Relaxed surfaces of NiN36B36 (P3m1)

Miller indices refer to the conventional cell with roughly a = 7.5 Å, c = 13.5 Å. A slab's termination, or an adsorbate's site, needn't be the most stable one. Unless it was free, the lattice is the bulk crystal's, which may come from another functional.

A (0001) slab (36 B, 36 N and 1 Ni atoms), relaxed in r2SCAN+rVV10 with the first 36 atoms held:
73
Lattice="7.51 0 0 -3.755 6.5038 0 0 0 24.2292" pbc="T T F"
N 2.51 0.002 10.74
N 5 0.002 10.74
B 2.506 1.447 10.747
B 5.004 1.447 10.747
B 0 1.465 10.705
N 1.257 2.172 10.74
N 3.755 2.168 10.749
N 6.253 2.172 10.74
B -1.252 3.613 10.734
B 1.252 3.613 10.734
B 3.755 3.61 10.747
N 0 4.336 10.72
N 2.502 4.329 10.74
N 5.008 4.329 10.74
B -2.487 5.772 10.705
B 0 5.781 10.734
B 2.487 5.772 10.705
N 0 0 10.774
B 1.252 0.723 13.984
B 3.755 0.723 13.986
B 6.258 0.723 13.984
N 0 1.445 13.98
N 2.503 1.445 13.984
N 5.007 1.445 13.984
B 0 2.891 13.984
B 2.503 2.891 13.986
B 5.007 2.891 13.986
N -1.252 3.613 13.983
N 1.252 3.613 13.983
N 3.755 3.613 13.984
B -1.252 5.058 13.984
B 1.252 5.058 13.984
B 3.755 5.058 13.984
N -2.503 5.781 13.98
N 0 5.781 13.983
N 2.503 5.781 13.98
N 0 0 6.99
N 2.51 0.003 7.02
N 5 0.003 7.02
B 2.506 1.447 7.014
B 5.004 1.447 7.014
N 1.257 2.172 7.02
N 3.755 2.168 7.006
N 6.253 2.172 7.02
B -1.252 3.613 7.029
B 1.252 3.613 7.029
B 3.755 3.61 7.014
N 0 4.336 7.041
N 2.502 4.329 7.02
N 5.008 4.329 7.02
B 0 5.781 7.029
B 0 1.464 7.064
B -2.487 5.772 7.064
B 2.487 5.772 7.064
Ni 0 0 8.882
B 0 0 17.274
B 2.503 0 17.274
B 5.007 0 17.274
N 1.252 0.723 17.276
N 3.755 0.723 17.276
N 6.258 0.723 17.276
B -1.252 2.168 17.274
B 1.252 2.168 17.274
B 3.755 2.168 17.275
N 0 2.891 17.276
N 2.503 2.891 17.276
N 5.007 2.891 17.276
B -2.503 4.336 17.274
B 0 4.336 17.274
B 2.503 4.336 17.274
N -1.252 5.059 17.276
N 1.252 5.059 17.276
N 3.755 5.059 17.276
